Relaxed structures from a DFT study of SiH(NMe2)3 adsorbed on hydroxylated monoclinic HfO2(-111), with 2.3 terminal OH, 2.3 bridging OH and 2.3 H2O per nm²

They can include metastable forms and reference structures, such as a clean host or a free molecule. Learned potentials proposed many of the starting structures, and made any amorphous part.

A slab (C6H43Hf36N3O84Si), relaxed in r2SCAN+rVV10 with the first 54 atoms held:
173
Lattice="11.8704 0 0 -4.9449 11.0328 0 0 0 32" pbc="T T F"
H 5.781 0.335 5.001
H 0.175 4.016 5.002
H 6.436 7.677 5
H 2.74 1.61 5.149
H 3.403 8.965 5.148
O 3.085 2.509 5.249
H 2.27 3.106 5.204
H 9.008 5.277 5.155
O -2.521 6.178 5.25
H 8.532 6.772 5.204
O 3.746 9.864 5.249
H 2.93 10.46 5.204
O 6.57 0.337 5.549
O 7.226 7.679 5.548
O 0.965 4.016 5.55
H 7.351 2.435 5.778
H 1.745 6.111 5.779
H -3.86 9.795 5.774
O 7.866 3.129 6.224
O 2.26 6.805 6.224
O -3.345 10.486 6.223
O 10.631 0.476 6.784
O 5.026 4.154 6.785
O -0.58 7.831 6.784
O 4.208 0.469 6.934
O -1.397 4.146 6.936
O 4.867 7.824 6.936
Hf 9.511 2.274 7.338
Hf 3.906 5.952 7.338
Hf -1.699 9.63 7.337
Hf 3.778 2.548 7.42
Hf -1.828 6.225 7.42
Hf 4.438 9.903 7.42
O 8.237 0.675 7.487
O 2.632 4.353 7.487
O -2.974 8.031 7.483
Hf 6.253 0.118 7.598
O 1.75 1.951 7.561
Hf 0.649 3.796 7.598
O 8.016 5.628 7.565
Hf 6.913 7.473 7.598
O 2.41 9.307 7.561
Hf 0.501 0.396 7.899
Hf 6.766 4.074 7.9
Hf 1.161 7.751 7.899
O 5.815 2.093 8.199
O 0.21 5.771 8.199
O 6.476 9.449 8.198
O -0.583 2.231 8.48
O 5.682 5.909 8.48
O 0.077 9.586 8.479
O 8.479 3.11 8.806
O 2.873 6.789 8.806
O -2.731 10.466 8.805
O 3.738 2.843 9.458
O -1.867 6.529 9.465
O 4.399 10.199 9.46
O 6.618 0.16 9.838
O 1.012 3.841 9.84
O 7.281 7.517 9.842
O 0.205 0.29 10.022
O 6.471 3.97 10.021
O 0.865 7.649 10.022
Hf 5.462 1.992 10.358
Hf -0.15 5.677 10.369
Hf 6.126 9.348 10.361
O 4.207 0.414 10.614
Hf -0.264 2.291 10.615
O -1.401 4.092 10.607
Hf 6.002 5.971 10.616
O 4.867 7.77 10.607
Hf 0.395 9.648 10.624
O 9.645 1.681 10.809
Hf 8.51 3.484 10.808
O 4.04 5.362 10.808
Hf 2.904 7.165 10.808
O -1.564 9.038 10.811
Hf -2.7 10.836 10.813
Hf 8.394 0.098 11.037
Hf 2.787 3.781 11.032
Hf -2.813 7.456 11.053
O 1.772 1.801 11.394
O 8.039 5.482 11.399
O 2.429 9.161 11.399
O 7.23 1.934 11.574
O 1.627 5.62 11.574
O -3.975 9.291 11.579
O 4.52 2.935 11.935
O 5.176 10.28 11.94
O -1.088 6.611 11.958
O -0.252 2.638 12.625
O 6.017 6.318 12.628
O 0.4 9.981 12.641
O 8.829 3.532 12.933
O 3.227 7.217 12.94
O -2.374 10.893 12.954
O 2.433 3.68 13.171
O -3.174 7.354 13.207
O 3.096 11.031 13.186
Hf 1.474 1.702 13.519
Hf 7.748 5.374 13.52
Hf 2.138 9.052 13.53
Hf 7.593 1.964 13.792
Hf 1.987 5.637 13.795
Hf -3.609 9.322 13.817
O 0.234 0.14 13.866
O 5.602 1.417 13.904
O 6.505 3.816 13.878
O 0.004 5.084 13.896
O 0.909 7.485 13.917
O 6.271 8.767 13.907
Hf 4.467 3.228 13.96
Hf -1.126 6.908 14.014
Hf 5.131 10.577 13.973
Hf -1.275 3.5 14.093
Hf 4.991 7.179 14.09
Hf -0.61 10.853 14.12
O 9.63 1.623 14.487
O 4.035 5.302 14.482
O -1.567 8.968 14.495
O 3.216 1.649 14.615
O 9.474 5.283 14.624
O 3.885 8.978 14.637
O 0.386 2.66 15.193
O 6.647 6.334 15.205
O 1.107 10.052 15.165
H 1.617 10.79 15.55
H 0.907 3.385 15.594
H 7.164 7.052 15.61
O 1.687 5.217 15.832
O 7.261 1.672 15.85
O -3.952 9.109 15.859
H 11.118 0.475 16.235
H 5.973 2.664 16.198
O 5.17 3.27 16.167
H 5.536 4.166 16.215
H 0.313 6.087 16.166
O -0.52 6.64 16.157
H 6.641 10.008 16.173
O 5.82 10.61 16.159
H 2.505 5.202 16.337
H 8.074 1.667 16.365
H -3.224 9.085 16.5
H 4.615 0.629 16.564
H -1.835 10.682 16.709
H -0.379 7.342 16.851
C 3.774 0.351 17.221
H 3.219 1.282 17.387
H 1.954 7.725 17.395
H 1.406 9.395 17.431
H -2.295 6.805 17.845
H 7.902 7.354 17.862
C 1.473 8.486 18.022
C -3.019 7.397 18.402
N 0.134 8.029 18.405
N -0.678 10.811 18.448
H 6.117 0.802 18.511
N -2.59 8.79 18.504
H 7.328 9.57 18.452
H 0.645 5.993 18.604
H 2.114 8.658 18.898
Si -0.991 9.231 18.994
C 5.22 0.64 19.123
C -3.648 9.623 19.08
H -3.324 10.664 19.129
C 0.226 6.805 19.207
H 4.776 1.621 19.328
H 8.689 6.936 19.388
H -0.758 6.489 19.553
H 5.526 0.199 20.074
H 0.869 6.947 20.085
H -3.924 9.298 20.093
H -0.85 9.276 20.484

A slab (C6H43Hf36N3O84Si), relaxed in r2SCAN+rVV10 with the first 54 atoms held:
173
Lattice="11.8704 0 0 -4.9449 11.0328 0 0 0 32" pbc="T T F"
H 5.781 0.335 5.001
H 0.175 4.016 5.002
H 6.436 7.677 5
H 2.74 1.61 5.149
H 3.403 8.965 5.148
O 3.085 2.509 5.249
H 2.27 3.106 5.204
H 9.008 5.277 5.155
O -2.521 6.178 5.25
H 8.532 6.772 5.204
O 3.746 9.864 5.249
H 2.93 10.46 5.204
O 6.57 0.337 5.549
O 7.226 7.679 5.548
O 0.965 4.016 5.55
H 7.351 2.435 5.778
H 1.745 6.111 5.779
H -3.86 9.795 5.774
O 7.866 3.129 6.224
O 2.26 6.805 6.224
O -3.345 10.486 6.223
O 10.631 0.476 6.784
O 5.026 4.154 6.785
O -0.58 7.831 6.784
O 4.208 0.469 6.934
O -1.397 4.146 6.936
O 4.867 7.824 6.936
Hf 9.511 2.274 7.338
Hf 3.906 5.952 7.338
Hf -1.699 9.63 7.337
Hf 3.778 2.548 7.42
Hf -1.828 6.225 7.42
Hf 4.438 9.903 7.42
O 8.237 0.675 7.487
O 2.632 4.353 7.487
O -2.974 8.031 7.483
Hf 6.253 0.118 7.598
O 1.75 1.951 7.561
Hf 0.649 3.796 7.598
O 8.016 5.628 7.565
Hf 6.913 7.473 7.598
O 2.41 9.307 7.561
Hf 0.501 0.396 7.899
Hf 6.766 4.074 7.9
Hf 1.161 7.751 7.899
O 5.815 2.093 8.199
O 0.21 5.771 8.199
O 6.476 9.449 8.198
O -0.583 2.231 8.48
O 5.682 5.909 8.48
O 0.077 9.586 8.479
O 8.479 3.11 8.806
O 2.873 6.789 8.806
O -2.731 10.466 8.805
O 4.399 10.195 9.447
O 3.734 2.856 9.46
O -1.857 6.533 9.458
O 6.607 0.162 9.825
O 7.282 7.52 9.837
O 1.02 3.845 9.85
O 0.205 0.293 10.02
O 6.462 3.974 10.021
O 0.863 7.644 10.024
Hf 6.139 9.338 10.331
Hf 5.453 1.999 10.353
Hf -0.138 5.673 10.36
O 4.196 0.41 10.594
Hf -0.264 2.3 10.63
O -1.394 4.086 10.586
Hf 5.995 5.973 10.646
O 4.87 7.774 10.602
Hf 0.39 9.643 10.617
O 9.651 1.685 10.811
Hf 8.513 3.489 10.805
O 4.04 5.363 10.834
Hf 2.912 7.17 10.815
O -1.562 9.031 10.838
Hf -2.706 10.838 10.815
Hf 8.368 0.12 10.994
Hf -2.818 7.45 11.04
Hf 2.785 3.777 11.056
O 1.765 1.799 11.401
O 8.041 5.483 11.368
O 2.433 9.165 11.38
O 7.231 1.95 11.544
O 1.64 5.63 11.592
O -3.991 9.295 11.584
O 4.503 2.899 11.941
O -1.113 6.536 11.947
O 5.186 10.316 11.888
O 0.42 10.046 12.618
O -0.225 2.673 12.658
O 6.021 6.318 12.661
O 8.874 3.533 12.944
O 3.283 7.274 12.983
O -2.412 10.893 12.953
O 8.021 0.015 13.111
O 2.435 3.68 13.2
O -3.158 7.359 13.172
Hf 1.49 1.694 13.543
Hf 7.766 5.359 13.487
Hf 2.136 9.078 13.511
O 0.852 7.531 13.645
Hf 7.611 1.965 13.787
O 6.513 3.791 13.792
Hf 2.025 5.695 13.794
Hf -3.647 9.289 13.843
Hf 5.138 10.601 13.832
O 5.627 1.398 13.945
O 6.229 8.763 13.874
O 0.236 0.1 14.016
Hf 4.487 3.215 13.969
Hf -1.116 6.918 13.968
O 0.077 5.122 14.099
Hf -0.627 10.863 14.085
Hf -1.25 3.513 14.16
Hf 5.008 7.154 14.213
O 9.654 1.571 14.425
O 4.061 5.24 14.456
O -1.599 9.003 14.51
O 3.228 1.614 14.649
O -2.356 5.321 14.603
O 3.868 9.144 14.655
O 0.446 2.616 15.135
O 6.765 6.21 15.146
O 1.014 9.982 15.201
H 7.299 6.913 15.571
H 1.537 10.674 15.638
O 2.061 6.446 15.742
O 7.341 1.811 15.848
O 7.868 8.704 15.842
H 0.503 2.436 16.088
H 0.606 6.869 16.117
O -0.363 7.18 16.116
H -0.293 8.147 16.139
H 6.042 2.71 16.181
O 5.214 3.292 16.151
H 5.547 4.2 16.203
H 10.155 3.502 16.315
H 2.706 6.059 16.339
H 4.582 8.593 16.297
H 8.149 1.83 16.379
O 5.189 7.842 16.441
H 6.099 8.226 16.45
H -3.202 8.676 16.375
H 10.978 0.504 16.662
H 4.418 10.792 16.746
H 8.367 4.853 16.948
H 0.46 4.765 17.061
C 10.143 0.274 17.329
H 1.928 3.838 17.38
Si 10.319 3.026 17.73
C 0.944 4.107 17.783
N 9.603 1.483 17.925
N 0.14 2.907 17.996
C 8.45 5.037 18.02
H 5.555 10.603 18.094
H 8.634 6.11 18.153
H 7.698 0.69 18.356
H 1.699 1.569 18.453
H 7.486 4.796 18.491
N 9.54 4.262 18.587
H 1.092 4.667 18.716
C 8.515 1.224 18.855
C 0.769 1.95 18.891
H 0.104 1.108 19.078
H 8.121 2.164 19.24
H 8.854 0.613 19.703
H 1.021 2.409 19.857
C 9.819 4.542 19.978
H -1.826 5.606 20.122
H -1.186 3.967 20.315
H 8.971 4.29 20.63

A slab (C6H43Hf36N3O84Si), relaxed in r2SCAN+rVV10 with the first 54 atoms held:
173
Lattice="11.8704 0 0 -4.9449 11.0328 0 0 0 32" pbc="T T F"
H 5.781 0.335 5.001
H 0.175 4.016 5.002
H 6.436 7.677 5
H 2.74 1.61 5.149
H 3.403 8.965 5.148
O 3.085 2.509 5.249
H 2.27 3.106 5.204
H 9.008 5.277 5.155
O -2.521 6.178 5.25
H 8.532 6.772 5.204
O 3.746 9.864 5.249
H 2.93 10.46 5.204
O 6.57 0.337 5.549
O 7.226 7.679 5.548
O 0.965 4.016 5.55
H 7.351 2.435 5.778
H 1.745 6.111 5.779
H -3.86 9.795 5.774
O 7.866 3.129 6.224
O 2.26 6.805 6.224
O -3.345 10.486 6.223
O 10.631 0.476 6.784
O 5.026 4.154 6.785
O -0.58 7.831 6.784
O 4.208 0.469 6.934
O -1.397 4.146 6.936
O 4.867 7.824 6.936
Hf 9.511 2.274 7.338
Hf 3.906 5.952 7.338
Hf -1.699 9.63 7.337
Hf 3.778 2.548 7.42
Hf -1.828 6.225 7.42
Hf 4.438 9.903 7.42
O 8.237 0.675 7.487
O 2.632 4.353 7.487
O -2.974 8.031 7.483
Hf 6.253 0.118 7.598
O 1.75 1.951 7.561
Hf 0.649 3.796 7.598
O 8.016 5.628 7.565
Hf 6.913 7.473 7.598
O 2.41 9.307 7.561
Hf 0.501 0.396 7.899
Hf 6.766 4.074 7.9
Hf 1.161 7.751 7.899
O 5.815 2.093 8.199
O 0.21 5.771 8.199
O 6.476 9.449 8.198
O -0.583 2.231 8.48
O 5.682 5.909 8.48
O 0.077 9.586 8.479
O 8.479 3.11 8.806
O 2.873 6.789 8.806
O -2.731 10.466 8.805
O 3.743 2.861 9.46
O -1.86 6.534 9.458
O 4.401 10.215 9.458
O 6.622 0.166 9.838
O 1.016 3.844 9.841
O 7.283 7.517 9.836
O 0.204 0.296 10.024
O 6.47 3.971 10.023
O 0.864 7.648 10.023
Hf 5.463 1.996 10.359
Hf -0.139 5.67 10.359
Hf 6.121 9.351 10.356
O 4.203 0.414 10.579
Hf -0.267 2.302 10.636
O -1.402 4.09 10.583
Hf 6.002 5.973 10.614
O 4.863 7.77 10.583
Hf 0.397 9.651 10.616
O 9.652 1.684 10.836
Hf 8.514 3.485 10.813
O 4.046 5.362 10.83
Hf 2.904 7.165 10.808
O -1.556 9.037 10.831
Hf -2.7 10.845 10.803
Hf 8.39 0.104 11.041
Hf 2.788 3.782 11.043
Hf -2.814 7.455 11.034
O 1.77 1.814 11.384
O 8.041 5.483 11.388
O 2.434 9.164 11.388
O 7.235 1.943 11.575
O 1.628 5.617 11.577
O -3.974 9.294 11.563
O 4.5 2.896 11.946
O -1.101 6.563 11.949
O 5.159 10.259 11.939
O 6.038 6.366 12.617
O 0.438 10.052 12.621
O -0.233 2.703 12.653
O 3.242 7.239 12.939
O -2.354 10.912 12.925
O 8.86 3.559 12.959
O 8.03 0.004 13.196
O 2.439 3.692 13.204
O -3.166 7.369 13.181
Hf 1.494 1.705 13.502
Hf 7.756 5.391 13.506
Hf 2.152 9.065 13.51
O 0.242 0.138 13.774
Hf 7.616 1.989 13.807
O 6.495 3.84 13.789
Hf 2.006 5.67 13.81
O 0.88 7.514 13.755
Hf -3.603 9.334 13.779
O 6.287 8.776 13.936
O 5.636 1.423 13.974
Hf 4.481 3.237 13.976
Hf -1.122 6.916 13.972
Hf 5.138 10.589 13.964
O 0.04 5.097 14.051
Hf 5.003 7.195 14.089
Hf -0.604 10.874 14.09
Hf -1.27 3.509 14.174
O 9.652 1.6 14.437
O 4.057 5.305 14.455
O -1.562 8.995 14.459
O 3.225 1.628 14.636
O -2.382 5.335 14.621
O 3.886 8.993 14.643
O 0.405 2.526 15.189
O 6.65 6.331 15.197
O 1.026 9.962 15.211
H 7.168 7.037 15.619
H 1.555 10.617 15.689
H 0.922 3.087 15.778
O -3.894 9.127 15.844
O 7.326 2.001 15.862
O 1.812 5.804 15.873
H 11.249 0.563 16.109
O 5.168 3.331 16.142
O -0.402 7.109 16.143
H -0.129 8.04 16.148
O 5.925 10.701 16.115
H 6.04 2.785 16.156
H 5.452 4.254 16.216
H 0.468 6.593 16.196
H 6.723 10.081 16.16
H 2.622 5.792 16.386
H -3.083 9.14 16.361
H 8.057 2.128 16.48
H 10.128 3.411 16.515
H 8.154 5.131 16.908
H -2.873 6.652 17.182
H 0.66 4.325 17.393
C 8.588 5.766 17.682
H 1.609 2.884 17.84
H 8.12 0.441 17.897
H 9.871 0.61 18.001
Si 10.017 3.447 18.035
C 0.871 3.617 18.198
N -2.253 5.055 18.407
H 7.777 6.091 18.35
C 8.934 0.9 18.471
N 8.792 2.347 18.519
H 6.685 2.396 18.597
N -0.342 2.973 18.659
H 1.349 4.191 19.005
H -1.146 6.738 19.006
C 7.555 2.761 19.157
H 7.499 3.847 19.215
C -1.609 5.84 19.436
H 8.906 0.473 19.483
H 0.504 1.26 19.554
C -0.139 2.114 19.805
H -0.832 5.255 19.929
H 10.78 1.73 20.169
H 7.49 2.36 20.177
H -2.328 6.165 20.201
H 0.343 2.661 20.627

A slab (C6H43Hf36N3O84Si), relaxed in r2SCAN+rVV10 with the first 54 atoms held:
173
Lattice="11.8704 0 0 -4.9449 11.0328 0 0 0 32" pbc="T T F"
H 5.781 0.335 5.001
H 0.175 4.016 5.002
H 6.436 7.677 5
H 2.74 1.61 5.149
H 3.403 8.965 5.148
O 3.085 2.509 5.249
H 2.27 3.106 5.204
H 9.008 5.277 5.155
O -2.521 6.178 5.25
H 8.532 6.772 5.204
O 3.746 9.864 5.249
H 2.93 10.46 5.204
O 6.57 0.337 5.549
O 7.226 7.679 5.548
O 0.965 4.016 5.55
H 7.351 2.435 5.778
H 1.745 6.111 5.779
H -3.86 9.795 5.774
O 7.866 3.129 6.224
O 2.26 6.805 6.224
O -3.345 10.486 6.223
O 10.631 0.476 6.784
O 5.026 4.154 6.785
O -0.58 7.831 6.784
O 4.208 0.469 6.934
O -1.397 4.146 6.936
O 4.867 7.824 6.936
Hf 9.511 2.274 7.338
Hf 3.906 5.952 7.338
Hf -1.699 9.63 7.337
Hf 3.778 2.548 7.42
Hf -1.828 6.225 7.42
Hf 4.438 9.903 7.42
O 8.237 0.675 7.487
O 2.632 4.353 7.487
O -2.974 8.031 7.483
Hf 6.253 0.118 7.598
O 1.75 1.951 7.561
Hf 0.649 3.796 7.598
O 8.016 5.628 7.565
Hf 6.913 7.473 7.598
O 2.41 9.307 7.561
Hf 0.501 0.396 7.899
Hf 6.766 4.074 7.9
Hf 1.161 7.751 7.899
O 5.815 2.093 8.199
O 0.21 5.771 8.199
O 6.476 9.449 8.198
O -0.583 2.231 8.48
O 5.682 5.909 8.48
O 0.077 9.586 8.479
O 8.479 3.11 8.806
O 2.873 6.789 8.806
O -2.731 10.466 8.805
O 4.394 10.184 9.45
O 3.731 2.844 9.46
O -1.863 6.519 9.46
O 6.605 0.155 9.829
O 7.279 7.52 9.835
O 1.015 3.838 9.85
O 0.206 0.29 10.02
O 6.462 3.971 10.02
O 0.864 7.642 10.02
Hf 6.137 9.337 10.334
Hf 5.453 1.996 10.356
Hf -0.14 5.672 10.361
O 4.203 0.409 10.624
Hf -0.266 2.292 10.636
O -1.39 4.088 10.623
Hf 5.996 5.97 10.64
O 4.87 7.772 10.617
Hf 0.387 9.638 10.617
O 9.642 1.679 10.788
Hf 8.513 3.483 10.804
O 4.039 5.358 10.822
Hf 2.913 7.161 10.818
O -1.571 9.036 10.805
Hf -2.707 10.835 10.817
Hf 8.369 0.113 10.997
Hf 2.785 3.771 11.049
Hf -2.819 7.458 11.038
O 1.771 1.794 11.409
O 8.044 5.481 11.365
O 2.426 9.152 11.389
O 7.23 1.943 11.544
O 1.637 5.623 11.586
O -3.992 9.293 11.584
O 4.51 2.918 11.937
O -1.08 6.61 11.936
O 5.19 10.322 11.893
O 0.39 9.964 12.635
O -0.261 2.584 12.662
O 6.013 6.298 12.654
O 8.854 3.522 12.941
O 3.259 7.247 12.996
O -2.418 10.87 12.964
O 3.068 11.03 13.111
O 2.431 3.662 13.193
O -3.164 7.352 13.165
Hf 1.474 1.68 13.548
Hf 7.757 5.347 13.481
Hf 2.133 9.063 13.52
Hf 7.599 1.947 13.786
O 6.507 3.779 13.822
Hf 2.004 5.64 13.801
Hf 5.135 10.594 13.842
O 5.608 1.383 13.898
O 0.014 5.077 13.915
O 0.902 7.49 13.873
O 6.233 8.764 13.861
Hf -3.643 9.28 13.853
O 0.234 0.103 14.049
Hf 4.48 3.205 13.969
Hf -1.131 6.894 13.965
Hf -0.63 10.84 14.099
Hf -1.272 3.496 14.156
Hf 5.018 7.152 14.203
O 9.644 1.56 14.408
O 4.042 5.267 14.486
O -1.593 8.971 14.525
O 3.228 1.609 14.638
O -2.371 5.314 14.596
O 3.863 9.111 14.653
O 6.764 6.214 15.128
O 0.458 2.662 15.186
O 1.039 10.014 15.203
H 0.949 3.372 15.633
H 7.306 6.906 15.561
H 1.553 10.735 15.61
O 7.317 1.707 15.834
O 7.867 8.681 15.842
O 1.699 5.422 15.857
O 5.193 3.224 16.147
H 6.011 2.63 16.181
H 5.539 4.125 16.239
H 0.375 6.341 16.203
O -0.448 6.922 16.169
H -0.113 7.828 16.244
H 10.141 3.523 16.337
H 4.629 8.6 16.345
H 11.253 0.797 16.394
H 8.125 1.702 16.373
H 2.52 5.426 16.359
O 5.219 7.833 16.437
H 6.137 8.203 16.449
H -3.206 8.653 16.381
H 4.894 10.742 16.509
H 8.072 4.544 16.72
C 10.522 0.366 17.079
N 9.748 1.395 17.744
Si 10.195 3.06 17.776
C 7.973 4.718 17.79
H 6.103 10.75 17.793
H 8.007 5.805 17.948
H 1.707 2.504 17.985
H 6.984 4.365 18.115
H 8.169 0.118 18.283
H 1.156 4.95 18.256
H 0.495 1.337 18.535
N -0.171 3.328 18.524
N 9.036 4.056 18.518
H -0.513 5.399 18.618
C 8.844 0.849 18.745
C 0.879 2.343 18.689
C 0.272 4.676 18.841
H 8.233 1.642 19.175
H 9.385 0.341 19.556
H 1.29 2.395 19.705
C 9.002 4.301 19.944
H 0.527 4.756 19.906
H 9.083 5.375 20.161
H 9.832 3.792 20.437
H 8.064 3.944 20.391
